Relaxed structures from a DFT study of an N vacancy near the interface of Al2O3 on GaN(0001)

They can include metastable forms and reference structures, such as a clean host or a free molecule. Learned potentials proposed many of the starting structures, and made any amorphous part.

A reaction's end (Al52Ga75H5N74O79, charge +2), relaxed in HSE06:
285
Lattice="11.4785 0 0 -0.4415 11.47 0 -0.3313 -0.3754 23.6772" pbc="T T T"
N 8.733 2.521 0.132
N 2.517 4.021 0.079
N 10.909 4.815 0.146
N 0.792 10.097 0.053
N 6.546 0.197 0.232
N 0.33 1.709 0.204
N 4.774 6.29 0.194
N 6.976 8.537 0.174
N 3.908 9.388 0.191
N 1.688 7.076 0.262
N 10.031 7.829 0.319
N 9.153 10.915 0.289
Ga 5.17 1.515 0.676
Ga 2.152 2.21 0.727
Ga 10.483 3.025 0.809
Ga 7.388 3.784 0.799
Ga 4.291 4.496 0.774
Ga 1.215 5.264 0.82
Ga 3.479 7.606 0.849
Ga 5.668 9.848 0.843
Ga 2.546 10.646 0.768
Ga 10.967 11.354 0.817
Ga 8.301 0.756 0.87
Ga 9.548 6.026 0.892
Ga 6.566 6.775 0.89
Ga 0.347 8.371 0.865
Ga 8.691 9.111 0.913
N 5.189 1.475 2.653
N 2.112 2.221 2.682
N 10.502 2.992 2.742
N 7.397 3.751 2.735
N 4.304 4.511 2.72
N 1.223 5.281 2.75
N 2.543 10.641 2.718
N 10.954 11.392 2.749
N 8.29 0.717 2.785
N 9.608 6.035 2.808
N 6.525 6.812 2.803
N 3.436 7.583 2.77
N 0.351 8.348 2.784
N 8.722 9.112 2.823
N 5.651 9.877 2.768
Ga 6.508 0.21 3.381
Ga 3.434 0.956 3.354
Ga 0.357 1.711 3.382
Ga 8.738 2.493 3.415
Ga 5.624 3.234 3.37
Ga 2.543 3.993 3.381
Ga 10.949 4.762 3.425
Ga 7.84 5.524 3.431
Ga 4.745 6.29 3.4
Ga 1.669 7.062 3.417
Ga 10.06 7.835 3.43
Ga 6.958 8.608 3.449
Ga 3.871 9.379 3.396
Ga 0.798 10.132 3.422
Ga 9.182 10.906 3.421
N 6.516 0.199 5.321
N 3.427 0.951 5.304
N 0.348 1.706 5.327
N 5.639 3.239 5.31
N 2.539 3.998 5.327
N 4.754 6.303 5.334
N 3.868 9.371 5.334
N 8.74 2.483 5.35
N 10.944 4.762 5.361
N 7.846 5.531 5.354
N 1.663 7.056 5.352
N 10.061 7.824 5.362
N 6.965 8.608 5.373
N 0.784 10.12 5.354
N 9.183 10.897 5.357
Ga 11.39 -0.072 6.007
Ga 8.285 0.692 5.984
Ga 5.184 1.459 5.967
Ga 2.105 2.212 5.985
Ga 10.512 2.974 6.001
Ga 7.402 3.748 5.981
Ga 4.31 4.512 5.95
Ga 1.227 5.274 6.008
Ga 9.614 6.039 5.994
Ga 6.524 6.814 5.979
Ga 3.428 7.584 5.973
Ga 0.347 8.336 6.006
Ga 8.746 9.11 6.001
Ga 5.631 9.89 5.983
Ga 2.544 10.644 5.987
N 8.288 0.678 7.927
N 5.174 1.459 7.904
N 2.096 2.208 7.937
N 10.519 2.962 7.949
N 7.409 3.748 7.917
N 4.313 4.52 7.882
N 9.608 6.031 7.932
N 6.537 6.826 7.911
N 3.425 7.585 7.911
N 0.348 8.322 7.949
N 8.763 9.102 7.939
N 5.63 9.896 7.921
N 2.532 10.637 7.927
N -0.077 -0.088 7.953
N 1.218 5.27 7.967
Ga 8.736 2.462 8.545
Ga 5.629 3.241 8.518
Ga 2.57 3.985 8.546
Ga 4.765 6.31 8.5
Ga 6.976 8.628 8.527
Ga 6.508 0.215 8.574
Ga 3.421 0.938 8.586
Ga 0.348 1.675 8.628
Ga 10.907 4.758 8.586
Ga 7.841 5.538 8.565
Ga 1.678 7.066 8.584
Ga 10.067 7.8 8.593
Ga 3.861 9.374 8.55
Ga 0.789 10.094 8.618
Ga 9.193 10.891 8.589
N 5.625 3.257 10.441
N 4.779 6.327 10.418
N 6.48 0.262 10.524
N 3.394 0.928 10.537
N 8.741 2.467 10.475
N 2.601 3.98 10.499
N 7.813 5.54 10.52
N 10.071 7.763 10.541
N 6.988 8.673 10.455
N 3.852 9.382 10.487
N 9.214 10.896 10.532
N 0.341 1.638 10.616
N 10.88 4.752 10.556
N 1.7 7.037 10.562
N 0.801 10.026 10.578
Ga 7.39 3.726 11.04
Ga 1.229 5.223 10.994
Ga 10.477 2.935 11.127
Ga 4.373 4.565 11.068
Ga 6.51 6.874 11.065
Ga 3.49 7.593 11.09
Ga 8.773 9.118 11.088
Ga 5.632 9.928 11.061
Ga 8.281 0.687 11.17
Ga 5.129 1.53 11.176
Ga 2.115 2.217 11.177
Ga 0.341 8.244 11.245
Ga 2.536 10.617 11.203
Ga 9.537 6.028 11.256
Ga -0.511 11.276 11.292
H 8.338 0.672 12.711
O 1.139 5.027 12.827
O 6.582 7.377 12.834
O 7.31 3.355 12.859
O 4.78 4.788 12.913
O 3.881 7.505 12.895
O 9.075 8.967 12.917
O 5.338 9.98 12.878
O 4.723 1.97 12.953
O 1.822 2.438 13.016
O 10.408 3.002 13.064
O 9.038 6.143 13.117
O -0.243 10.699 13.091
O 2.562 10.833 13.095
O 0.24 7.855 13.156
Al 8.143 7.673 13.641
Al 5.604 3.316 13.717
Al 8.736 2.882 13.843
Al 0.53 3.582 13.755
Al 5.302 8.37 13.796
Al 4.039 6.068 13.914
Al 0.869 6.381 13.911
Al 4.168 10.857 13.929
Al 10.574 9.194 14.047
Al 1.132 11.124 14.293
Al 2.886 2.37 14.44
O 8.659 1.328 14.747
O -0.267 5.245 14.797
O 2.441 6.194 14.773
O 6.973 8.613 14.845
Al 9.368 5.737 14.868
O 5.536 0.453 14.981
O 4.105 3.594 14.968
O 4.26 9.402 14.976
O 8.979 4.021 15.129
O 5.088 6.851 15.073
O 9.668 7.628 15.077
O 3.045 0.75 15.224
O 0.416 0.775 15.157
O 6.647 2.958 15.194
O 0.729 9.623 15.237
O 9.453 10.237 15.213
Al 10.145 0.49 15.344
O 1.366 3.14 15.332
Al 7.023 1.162 15.559
O 7.555 5.948 15.657
Al 7.966 9.637 15.917
Al 6.515 7.32 16.108
Al 7.477 4.212 16.203
Al 4.51 0.821 16.459
Al 2.445 6.482 16.516
O 7.251 11.082 16.539
Al 0.605 1.975 16.566
Al -0.106 5.042 16.578
Al 4.31 3.945 16.67
Al 4.084 9.143 16.658
O 10.33 1.439 16.82
O 9.78 5.827 16.895
O 0.783 6.457 16.942
O 2.601 8.204 16.866
Al 0.993 9.088 16.881
Al 9.638 7.621 16.951
O 7.992 8.277 17.067
O 6.141 1.423 17.179
O 5.899 4.51 17.248
O 3.823 2.359 17.272
O 3.252 5.198 17.446
O 5.348 8.05 17.365
O 10.786 8.886 17.43
O 0.008 3.55 17.502
O 3.971 10.745 17.453
O 8.512 3.815 17.719
Al 9.546 2.437 18
Al 7.132 0.345 18.05
O 1.48 1.357 18.088
Al 9.116 5.376 18.539
O 1.551 9.828 18.489
O 8.482 1.17 18.74
Al 2.987 2.181 18.77
Al 5.869 4.652 18.994
O 9.691 7.197 18.969
Al 5.085 7.696 19.076
Al 10.258 9.287 19.096
Al 1.499 -0.079 19.221
Al 4.062 10.654 19.336
O 5.892 10.787 19.25
O -0.657 11.015 19.297
Al 0.265 3.494 19.384
O 2.115 3.641 19.363
O 10.669 4.959 19.439
Al 2.959 5.285 19.377
O 3.745 8.809 19.446
O 8.677 10.11 19.408
O 10.539 2.203 19.497
O 7.496 5.274 19.498
O 4.696 6.015 19.454
O 1.688 6.608 19.507
O 3.327 0.593 19.574
Al 9.838 0.498 19.683
Al 1.937 8.421 19.661
O 4.927 3.402 19.771
Al -0.205 6.66 19.797
Al 7.097 9.695 19.894
O 6.507 8.087 19.983
O 0.094 8.485 20.079
O 1.543 -0.29 21.148
Al 7.748 5.241 21.215
O 0.527 3.661 21.319
O 3.119 5.093 21.311
O 3.947 10.653 21.314
O 9.306 0.652 21.427
O 6.733 2.058 21.353
Al 5.177 2.767 21.44
O 2.026 8.654 21.479
O 3.397 2.248 21.562
O 8.91 3.943 21.59
O 10.766 6.321 21.55
Al 3.116 0.439 21.7
O 7.238 9.755 21.667
O 6.029 4.968 21.81
O 8.04 6.885 21.771
O 4.819 7.687 21.762
O 10.027 9.26 21.774
Al 0.463 9.584 21.787
Al 8.328 2.147 21.929
Al 2.24 3.632 21.868
Al 6.628 8.074 21.924
Al 10.609 4.551 21.952
Al 4.443 5.983 22.017
Al 3.644 9.043 22.014
Al 8.765 10.488 22.148
Al 9.655 7.536 22.178
H 6.064 4.531 22.696
H 6.258 -0.218 22.892
H -0.028 1.312 22.863
H 1.351 6.742 22.922
N 5.3 2.96 23.616
N 3.094 0.535 23.665
